Relaxed structures: F-43m GaP(100) on Fm-3m SrO(100)

8 cells of GaP(100) on 9 of SrO(100), with [001] along [011]; the film is strained by +0.5% and +0.5% in the plane and −0.4% along its normal. The learned potential PET-MAD placed the film on the substrate, for up to three pairs of terminations. DFT then relaxed up to 6 Å on each side of the interface, with the rest of the substrate held and the rest of the film rigid, and the same atoms of each slab alone.

The interface (56 Ga, 63 O, 56 P and 63 Sr atoms), relaxed in r2SCAN+rVV10:
238
Lattice="10.9224 0 0 0 10.9224 0 0 0 48" pbc="T T F"
Sr 0 0 6.511
Sr 3.64 0 6.511
Sr 7.281 0 6.511
Sr 0 3.641 6.511
Sr 3.64 3.641 6.511
Sr 7.281 3.641 6.511
Sr 0 7.282 6.511
Sr 3.64 7.282 6.511
Sr 7.281 7.282 6.511
O 1.819 1.816 6.581
O 5.46 1.816 6.581
O 9.101 1.816 6.581
O 1.819 5.457 6.581
O 5.46 5.457 6.581
O 9.101 5.457 6.581
O 1.819 9.098 6.581
O 5.46 9.098 6.581
O 9.101 9.098 6.581
O 3.639 0.001 9.062
O 7.28 0.001 9.062
O 10.921 0.001 9.062
Sr 1.821 1.822 9.061
Sr 5.462 1.822 9.061
Sr 9.102 1.822 9.061
O 3.639 3.642 9.062
O 7.28 3.642 9.062
O 10.921 3.642 9.062
Sr 1.821 5.463 9.061
Sr 5.462 5.463 9.061
Sr 9.102 5.463 9.061
O 3.639 7.283 9.062
O 7.28 7.283 9.062
O 10.921 7.283 9.062
Sr 1.821 9.104 9.061
Sr 5.462 9.104 9.061
Sr 9.102 9.104 9.061
Sr 0 0 11.642
Sr 3.641 0 11.642
Sr 7.282 0 11.642
O 1.82 1.82 11.642
O 5.461 1.82 11.642
O 9.102 1.82 11.642
Sr 0 3.641 11.642
Sr 3.641 3.641 11.642
Sr 7.282 3.641 11.642
O 1.82 5.461 11.642
O 5.461 5.461 11.642
O 9.102 5.461 11.642
Sr 0 7.282 11.642
Sr 3.641 7.282 11.642
Sr 7.282 7.282 11.642
O 1.82 9.102 11.642
O 5.461 9.102 11.642
O 9.102 9.102 11.642
O 0 0 14.216
O 3.641 0 14.216
O 7.282 0 14.216
Sr 1.82 1.82 14.216
Sr 5.461 1.82 14.216
Sr 9.102 1.82 14.216
O 0 3.641 14.216
O 3.641 3.641 14.216
O 7.282 3.641 14.216
Sr 1.82 5.461 14.216
Sr 5.461 5.461 14.216
Sr 9.102 5.461 14.216
O 0 7.282 14.216
O 3.641 7.282 14.216
O 7.282 7.282 14.216
Sr 1.82 9.102 14.216
Sr 5.461 9.102 14.216
Sr 9.102 9.102 14.216
Sr 0 0 16.791
Sr 3.641 0 16.791
Sr 7.282 0 16.791
O 1.82 1.82 16.791
O 5.461 1.82 16.791
O 9.102 1.82 16.791
Sr 0 3.641 16.791
Sr 3.641 3.641 16.791
Sr 7.282 3.641 16.791
O 1.82 5.461 16.791
O 5.461 5.461 16.791
O 9.102 5.461 16.791
Sr 0 7.282 16.791
Sr 3.641 7.282 16.791
Sr 7.282 7.282 16.791
O 1.82 9.102 16.791
O 5.461 9.102 16.791
O 9.102 9.102 16.791
Sr 9.109 1.804 19.345
O 7.265 3.622 19.311
Sr 1.822 5.455 19.333
Sr 5.446 5.467 19.345
Sr 9.115 5.473 19.262
O 0 7.281 19.31
Sr 1.828 9.108 19.348
Sr 9.097 9.103 19.333
O 0.03 0.025 19.372
Sr 1.821 1.813 19.403
Sr 5.464 1.822 19.445
O 0.033 3.614 19.388
O 3.667 7.31 19.372
O 7.257 7.313 19.389
Sr 5.455 9.101 19.403
O 3.678 0.036 19.546
O 3.623 3.575 19.468
O 7.217 10.903 19.468
O 9.128 5.485 21.637
O 9.102 1.835 21.725
O 1.784 5.457 21.734
O 5.477 5.459 21.725
O 1.809 9.088 21.73
O 9.101 9.063 21.734
Sr 7.386 3.743 21.828
Sr 10.799 3.778 21.941
Sr 7.42 7.156 21.941
Sr 10.916 7.274 21.872
Sr 3.528 7.208 21.983
Sr 10.851 10.807 21.983
Sr 3.626 3.868 22.116
Sr 7.512 10.906 22.117
O 5.605 1.963 22.294
Sr 3.505 10.784 22.261
O 1.722 1.735 22.418
O 5.378 9.001 22.418
Ga 5.842 2.199 24.143
Ga 1.172 2.047 24.194
Ga 5.691 8.451 24.193
P 10.199 0.92 24.898
P 7.401 3.76 24.871
P 9.987 6.345 24.942
P 4.561 6.557 24.898
P 2.203 3.905 24.997
P 7.546 9.485 24.997
P 2.143 9.425 25.07
P 4.429 0.788 25.168
Ga 0.602 7.879 25.176
Ga 8.815 2.382 26.246
Ga 6.024 5.175 26.247
Ga 0.618 5.051 26.358
Ga 8.694 7.899 26.358
Ga 3.324 2.429 26.491
Ga 3.401 7.887 26.461
Ga 6.07 10.606 26.491
Ga 0.605 10.682 26.461
P 7.466 1.088 27.739
P 10.128 3.748 27.703
P 4.729 3.826 27.738
P 1.952 6.498 27.738
P 7.39 6.488 27.703
P 10.139 9.233 27.739
P 1.958 1.075 27.843
P 4.716 9.24 27.843
Ga 0.568 2.438 29.123
Ga 6.073 2.433 29.093
Ga 3.337 5.142 29.103
Ga 8.787 5.146 29.073
Ga 6.08 7.849 29.123
Ga 0.594 7.875 29.103
Ga 3.329 10.61 29.142
Ga 8.783 10.618 29.103
P 4.694 1.053 30.464
P 10.155 1.053 30.464
P 1.963 3.784 30.464
P 7.424 3.784 30.464
P 4.694 6.514 30.464
P 10.155 6.514 30.464
P 1.963 9.245 30.464
P 7.424 9.245 30.464
Ga 3.329 2.418 31.817
Ga 8.79 2.418 31.817
Ga 0.598 5.149 31.817
Ga 6.059 5.149 31.817
Ga 3.329 7.879 31.817
Ga 8.79 7.879 31.817
Ga 0.598 10.61 31.817
Ga 6.059 10.61 31.817
P 1.963 1.053 33.17
P 7.424 1.053 33.17
P 4.694 3.784 33.17
P 10.155 3.784 33.17
P 1.963 6.514 33.17
P 7.424 6.514 33.17
P 4.694 9.245 33.17
P 10.155 9.245 33.17
Ga 0.598 2.418 34.522
Ga 6.059 2.418 34.522
Ga 3.329 5.149 34.522
Ga 8.79 5.149 34.522
Ga 0.598 7.879 34.522
Ga 6.059 7.879 34.522
Ga 3.329 10.61 34.522
Ga 8.79 10.61 34.522
P 4.694 1.053 35.875
P 10.155 1.053 35.875
P 1.963 3.784 35.875
P 7.424 3.784 35.875
P 4.694 6.514 35.875
P 10.155 6.514 35.875
P 1.963 9.245 35.875
P 7.424 9.245 35.875
Ga 3.333 2.421 37.223
Ga 8.794 2.421 37.223
Ga 0.601 5.15 37.23
Ga 6.062 5.15 37.23
Ga 3.333 7.883 37.223
Ga 8.794 7.883 37.223
Ga 0.601 10.611 37.23
Ga 6.062 10.611 37.23
P 1.966 1.06 38.571
P 7.427 1.06 38.571
P 4.692 3.786 38.571
P 10.153 3.786 38.571
P 1.966 6.521 38.571
P 7.427 6.521 38.571
P 4.692 9.247 38.571
P 10.153 9.247 38.571
Ga 3.33 5.153 39.948
Ga 8.791 5.153 39.948
Ga 3.33 10.614 39.948
Ga 8.791 10.614 39.948
Ga 0.6 2.426 39.953
Ga 6.061 2.426 39.953
Ga 0.6 7.888 39.953
Ga 6.061 7.888 39.953
P 4.868 0.884 41.39
P 10.329 0.884 41.39
P 1.794 3.963 41.394
P 7.256 3.963 41.394
P 4.868 6.345 41.39
P 10.329 6.345 41.39
P 1.794 9.425 41.394
P 7.256 9.425 41.394
Ga 3.326 2.418 41.517
Ga 8.787 2.418 41.517
Ga 3.326 7.88 41.517
Ga 8.787 7.88 41.517

The strained slab of F-43m GaP(100) alone (56 Ga and 56 P atoms), relaxed in r2SCAN+rVV10:
112
Lattice="10.9224 0 0 0 10.9224 0 0 0 30.24" pbc="T T F"
Ga 0.599 2.418 6.707
Ga 6.06 2.417 6.707
Ga 0.599 7.88 6.707
Ga 6.059 7.879 6.707
P 4.522 0.879 6.894
P 9.983 0.88 6.894
P 2.137 3.956 6.894
P 7.598 3.955 6.894
P 4.521 6.341 6.894
P 9.983 6.341 6.894
P 2.137 9.418 6.894
P 7.598 9.417 6.894
Ga 3.329 2.417 8.34
Ga 8.79 2.417 8.34
Ga 0.598 5.148 8.34
Ga 6.059 5.148 8.34
Ga 3.328 7.879 8.34
Ga 8.789 7.878 8.34
Ga 0.598 10.61 8.34
Ga 6.059 10.609 8.34
P 1.964 1.051 9.713
P 7.425 1.051 9.713
P 4.693 3.783 9.712
P 10.155 3.783 9.713
P 1.964 6.513 9.713
P 7.425 6.512 9.713
P 4.693 9.244 9.713
P 10.155 9.244 9.712
Ga 0.597 2.416 11.065
Ga 6.058 2.416 11.065
Ga 3.328 5.146 11.065
Ga 8.789 5.146 11.065
Ga 0.597 7.877 11.065
Ga 6.058 7.877 11.065
Ga 3.328 10.607 11.065
Ga 8.789 10.607 11.065
P 4.693 1.05 12.417
P 10.154 1.05 12.417
P 1.962 3.78 12.417
P 7.424 3.78 12.417
P 4.693 6.511 12.417
P 10.154 6.511 12.417
P 1.962 9.241 12.417
P 7.424 9.241 12.417
Ga 3.328 2.415 13.77
Ga 8.789 2.415 13.77
Ga 0.597 5.146 13.77
Ga 6.058 5.146 13.77
Ga 3.328 7.876 13.77
Ga 8.789 7.876 13.77
Ga 0.597 10.607 13.77
Ga 6.058 10.607 13.77
P 1.962 1.05 15.122
P 7.424 1.05 15.122
P 4.693 3.78 15.122
P 10.154 3.78 15.122
P 1.962 6.511 15.122
P 7.424 6.511 15.122
P 4.693 9.241 15.122
P 10.154 9.241 15.122
Ga 0.597 2.415 16.475
Ga 6.058 2.415 16.475
Ga 3.328 5.146 16.475
Ga 8.789 5.146 16.475
Ga 0.597 7.876 16.475
Ga 6.058 7.876 16.475
Ga 3.328 10.607 16.475
Ga 8.789 10.607 16.475
P 4.693 1.05 17.828
P 10.154 1.05 17.828
P 1.962 3.78 17.828
P 7.424 3.78 17.828
P 4.693 6.511 17.828
P 10.154 6.511 17.828
P 1.962 9.241 17.828
P 7.424 9.241 17.828
Ga 3.332 2.418 19.176
Ga 8.793 2.418 19.176
Ga 0.6 5.147 19.183
Ga 6.061 5.147 19.183
Ga 3.332 7.879 19.176
Ga 8.793 7.879 19.176
Ga 0.6 10.608 19.183
Ga 6.061 10.608 19.183
P 1.965 1.057 20.523
P 7.426 1.057 20.523
P 4.691 3.782 20.524
P 10.152 3.782 20.524
P 1.965 6.518 20.523
P 7.426 6.518 20.523
P 4.691 9.243 20.524
P 10.152 9.243 20.524
Ga 0.6 2.423 21.905
Ga 6.061 2.423 21.905
Ga 3.329 5.15 21.901
Ga 8.79 5.15 21.901
Ga 0.6 7.884 21.905
Ga 6.061 7.884 21.905
Ga 3.329 10.611 21.901
Ga 8.79 10.611 21.901
P 4.867 0.881 23.343
P 10.329 0.881 23.343
P 1.794 3.96 23.346
P 7.255 3.96 23.346
P 4.867 6.342 23.343
P 10.329 6.342 23.343
P 1.794 9.421 23.346
P 7.255 9.421 23.346
Ga 3.325 2.415 23.47
Ga 8.787 2.415 23.47
Ga 3.325 7.876 23.47
Ga 8.787 7.876 23.47

The interface (56 Ga, 63 O, 56 P and 63 Sr atoms), relaxed in r2SCAN+rVV10:
238
Lattice="10.9224 0 0 0 10.9224 0 0 0 51.2" pbc="T T F"
Sr 0 0 6.743
Sr 3.64 0 6.743
Sr 7.281 0 6.743
Sr 0 3.641 6.743
Sr 3.64 3.641 6.743
Sr 7.281 3.641 6.743
Sr 0 7.282 6.743
Sr 3.64 7.282 6.743
Sr 7.281 7.282 6.743
O 1.819 1.816 6.814
O 5.46 1.816 6.814
O 9.101 1.816 6.814
O 1.819 5.457 6.814
O 5.46 5.457 6.814
O 9.101 5.457 6.814
O 1.819 9.098 6.814
O 5.46 9.098 6.814
O 9.101 9.098 6.814
O 3.639 0.001 9.294
O 7.28 0.001 9.294
O 10.921 0.001 9.294
Sr 1.821 1.822 9.293
Sr 5.462 1.822 9.293
Sr 9.102 1.822 9.293
O 3.639 3.642 9.294
O 7.28 3.642 9.294
O 10.921 3.642 9.294
Sr 1.821 5.463 9.293
Sr 5.462 5.463 9.293
Sr 9.102 5.463 9.293
O 3.639 7.283 9.294
O 7.28 7.283 9.294
O 10.921 7.283 9.294
Sr 1.821 9.104 9.293
Sr 5.462 9.104 9.293
Sr 9.102 9.104 9.293
Sr 0 0 11.874
Sr 3.641 0 11.874
Sr 7.282 0 11.874
O 1.82 1.82 11.874
O 5.461 1.82 11.874
O 9.102 1.82 11.874
Sr 0 3.641 11.874
Sr 3.641 3.641 11.874
Sr 7.282 3.641 11.874
O 1.82 5.461 11.874
O 5.461 5.461 11.874
O 9.102 5.461 11.874
Sr 0 7.282 11.874
Sr 3.641 7.282 11.874
Sr 7.282 7.282 11.874
O 1.82 9.102 11.874
O 5.461 9.102 11.874
O 9.102 9.102 11.874
O 0 0 14.449
O 3.641 0 14.449
O 7.282 0 14.449
Sr 1.82 1.82 14.449
Sr 5.461 1.82 14.449
Sr 9.102 1.82 14.449
O 0 3.641 14.449
O 3.641 3.641 14.449
O 7.282 3.641 14.449
Sr 1.82 5.461 14.449
Sr 5.461 5.461 14.449
Sr 9.102 5.461 14.449
O 0 7.282 14.449
O 3.641 7.282 14.449
O 7.282 7.282 14.449
Sr 1.82 9.102 14.449
Sr 5.461 9.102 14.449
Sr 9.102 9.102 14.449
Sr 0 0 17.023
Sr 3.641 0 17.023
Sr 7.282 0 17.023
O 1.82 1.82 17.023
O 5.461 1.82 17.023
O 9.102 1.82 17.023
Sr 0 3.641 17.023
Sr 3.641 3.641 17.023
Sr 7.282 3.641 17.023
O 1.82 5.461 17.023
O 5.461 5.461 17.023
O 9.102 5.461 17.023
Sr 0 7.282 17.023
Sr 3.641 7.282 17.023
Sr 7.282 7.282 17.023
O 1.82 9.102 17.023
O 5.461 9.102 17.023
O 9.102 9.102 17.023
Sr 9.092 9.095 19.535
Sr 1.816 1.82 19.596
Sr 5.44 1.806 19.591
Sr 9.098 1.816 19.598
O 3.632 3.636 19.591
O 7.264 3.638 19.601
O 10.915 3.634 19.617
Sr 1.802 5.444 19.594
Sr 5.439 5.444 19.559
Sr 9.113 5.459 19.599
O 3.635 7.268 19.605
O 7.301 7.304 19.623
Sr 1.813 9.1 19.599
Sr 5.456 9.115 19.601
O 3.63 10.918 19.616
O 10.886 7.317 19.659
O 7.312 10.889 19.659
O 10.877 10.878 19.66
O 1.786 1.79 22.035
O 5.445 1.805 22.043
O 9.108 1.756 22.021
O 5.438 5.444 22.046
O 1.797 5.456 22.044
O 9.102 5.51 22.02
O 1.753 9.11 22.026
O 5.5 9.105 22.023
Sr 7.255 3.649 22.118
Sr 3.644 7.261 22.128
Sr 0.072 0.081 22.216
Sr 3.631 3.637 22.168
Sr 10.881 3.641 22.236
Sr 7.151 7.156 22.152
Sr 3.638 10.89 22.231
Sr 7.169 0.111 22.265
Sr 0.1 7.173 22.268
O 9.1 9.113 22.811
P 8.608 8.657 24.312
P 2.716 8.627 24.722
P 8.543 2.811 24.751
P 2.524 2.619 24.911
Ga 9.586 7.885 26.315
Ga 7.817 9.655 26.306
Ga 4.144 2.167 26.403
Ga 2.08 4.238 26.408
Ga 7.73 4.173 26.366
Ga 4.071 7.829 26.362
Ga 9.742 2.109 26.486
Ga 2.025 9.815 26.475
P 5.866 3.268 27.548
P 8.654 5.992 27.504
P 5.906 8.741 27.492
P 3.18 5.959 27.551
P 3.184 0.483 27.708
P 8.645 0.458 27.677
P 0.399 3.277 27.718
P 0.375 8.732 27.683
Ga 7.2 1.844 28.94
Ga 1.759 7.289 28.947
Ga 7.202 7.295 28.871
Ga 1.767 1.853 29.026
Ga 4.533 4.622 28.974
Ga 9.925 4.649 29.002
Ga 4.563 10.014 28.993
Ga 9.964 10.052 29.074
P 5.875 0.495 30.34
P 3.155 3.243 30.328
P 8.573 3.223 30.317
P 0.407 5.964 30.343
P 5.884 5.973 30.325
P 8.559 8.648 30.321
P 3.139 8.665 30.317
P 0.416 0.505 30.377
Ga 4.505 1.863 31.687
Ga 9.966 1.863 31.687
Ga 1.774 4.594 31.687
Ga 7.236 4.594 31.687
Ga 4.505 7.324 31.687
Ga 9.966 7.324 31.687
Ga 1.774 10.055 31.687
Ga 7.236 10.055 31.687
P 3.14 0.498 33.039
P 8.601 0.498 33.039
P 0.409 3.228 33.039
P 5.87 3.228 33.039
P 3.14 5.959 33.039
P 8.601 5.959 33.039
P 0.409 8.69 33.039
P 5.87 8.69 33.039
Ga 1.774 1.863 34.392
Ga 7.236 1.863 34.392
Ga 4.505 4.594 34.392
Ga 9.966 4.594 34.392
Ga 1.774 7.324 34.392
Ga 7.236 7.324 34.392
Ga 4.505 10.055 34.392
Ga 9.966 10.055 34.392
P 0.409 0.498 35.745
P 5.87 0.498 35.745
P 3.14 3.228 35.745
P 8.601 3.228 35.745
P 0.409 5.959 35.745
P 5.87 5.959 35.745
P 3.14 8.69 35.745
P 8.601 8.69 35.745
Ga 4.505 1.863 37.097
Ga 9.966 1.863 37.097
Ga 1.774 4.594 37.097
Ga 7.236 4.594 37.097
Ga 4.505 7.324 37.097
Ga 9.966 7.324 37.097
Ga 1.774 10.055 37.097
Ga 7.236 10.055 37.097
P 3.139 0.498 38.427
P 8.6 0.498 38.427
P 3.139 5.959 38.427
P 8.6 5.959 38.427
P 0.407 3.231 38.458
P 5.868 3.231 38.458
P 0.407 8.692 38.458
P 5.868 8.692 38.458
Ga 1.793 1.845 39.79
Ga 7.254 1.845 39.79
Ga 4.486 4.616 39.797
Ga 9.947 4.616 39.797
Ga 1.793 7.307 39.79
Ga 7.254 7.307 39.79
Ga 4.486 10.077 39.797
Ga 9.947 10.077 39.797
P 0.411 0.502 41.166
P 5.872 0.502 41.166
P 3.139 3.225 41.166
P 8.601 3.225 41.166
P 0.411 5.963 41.166
P 5.872 5.963 41.166
P 3.139 8.686 41.166
P 8.601 8.686 41.166
Ga 4.841 2.197 42.443
Ga 10.302 2.197 42.443
Ga 1.446 4.262 42.436
Ga 6.907 4.262 42.436
Ga 4.841 7.658 42.443
Ga 10.302 7.658 42.443
Ga 1.446 9.723 42.436
Ga 6.907 9.723 42.436
P 0.375 3.274 44.128
P 5.837 3.274 44.128
P 0.375 8.735 44.128
P 5.837 8.735 44.128

The strained slab of F-43m GaP(100) alone (56 Ga and 56 P atoms), relaxed in r2SCAN+rVV10:
112
Lattice="10.9224 0 0 0 10.9224 0 0 0 33.6" pbc="T T F"
P 2.783 3.062 7.055
P 8.244 3.062 7.055
P 2.783 8.524 7.055
P 8.244 8.524 7.055
Ga 3.813 2.054 8.74
Ga 9.274 2.054 8.74
Ga 1.775 4.092 8.741
Ga 7.236 4.092 8.741
Ga 3.813 7.515 8.74
Ga 9.274 7.515 8.74
Ga 1.775 9.553 8.741
Ga 7.236 9.553 8.741
P 2.794 0.342 10.018
P 8.256 0.342 10.018
P 0.061 3.074 10.017
P 5.523 3.074 10.017
P 2.795 5.803 10.017
P 8.256 5.803 10.017
P 0.062 8.535 10.017
P 5.523 8.535 10.017
Ga 1.413 1.693 11.389
Ga 6.874 1.693 11.389
Ga 4.17 4.449 11.391
Ga 9.631 4.449 11.391
Ga 1.413 7.154 11.389
Ga 6.874 7.154 11.389
Ga 4.17 9.91 11.391
Ga 9.631 9.91 11.391
P 2.791 3.071 12.737
P 8.252 3.071 12.737
P 2.791 8.532 12.737
P 8.252 8.532 12.737
P 0.061 0.341 12.751
P 5.522 0.341 12.751
P 0.061 5.802 12.751
P 5.522 5.802 12.751
Ga 4.155 1.704 14.095
Ga 9.617 1.704 14.095
Ga 1.425 4.435 14.095
Ga 6.886 4.435 14.095
Ga 4.155 7.166 14.095
Ga 9.617 7.166 14.095
Ga 1.425 9.896 14.095
Ga 6.886 9.896 14.095
P 2.79 0.339 15.448
P 8.251 0.339 15.448
P 0.06 3.07 15.448
P 5.521 3.07 15.448
P 2.79 5.8 15.448
P 8.251 5.8 15.448
P 0.06 8.531 15.448
P 5.521 8.531 15.448
Ga 1.425 1.704 16.8
Ga 6.886 1.704 16.8
Ga 4.155 4.435 16.8
Ga 9.617 4.435 16.8
Ga 1.425 7.166 16.8
Ga 6.886 7.166 16.8
Ga 4.155 9.896 16.8
Ga 9.617 9.896 16.8
P 0.06 0.339 18.153
P 5.521 0.339 18.153
P 2.79 3.07 18.153
P 8.251 3.07 18.153
P 0.06 5.8 18.153
P 5.521 5.8 18.153
P 2.79 8.531 18.153
P 8.251 8.531 18.153
Ga 4.155 1.704 19.506
Ga 9.617 1.704 19.506
Ga 1.425 4.435 19.506
Ga 6.886 4.435 19.506
Ga 4.155 7.166 19.506
Ga 9.617 7.166 19.506
Ga 1.425 9.896 19.506
Ga 6.886 9.896 19.506
P 2.789 0.339 20.835
P 8.25 0.339 20.835
P 2.789 5.8 20.835
P 8.25 5.8 20.835
P 0.057 3.072 20.866
P 5.519 3.072 20.866
P 0.057 8.533 20.866
P 5.519 8.533 20.866
Ga 1.444 1.687 22.198
Ga 6.905 1.687 22.198
Ga 4.136 4.457 22.206
Ga 9.597 4.457 22.206
Ga 1.444 7.148 22.198
Ga 6.905 7.148 22.198
Ga 4.136 9.918 22.206
Ga 9.597 9.918 22.206
P 0.061 0.343 23.575
P 5.523 0.343 23.575
P 2.79 3.066 23.574
P 8.251 3.066 23.574
P 0.061 5.804 23.575
P 5.523 5.804 23.575
P 2.79 8.527 23.574
P 8.251 8.527 23.574
Ga 1.097 4.104 24.844
Ga 6.558 4.104 24.844
Ga 1.097 9.565 24.844
Ga 6.558 9.565 24.844
Ga 4.491 2.038 24.852
Ga 9.953 2.038 24.852
Ga 4.491 7.499 24.852
Ga 9.953 7.499 24.852
P 0.026 3.115 26.537
P 5.487 3.115 26.537
P 0.026 8.576 26.537
P 5.487 8.576 26.537
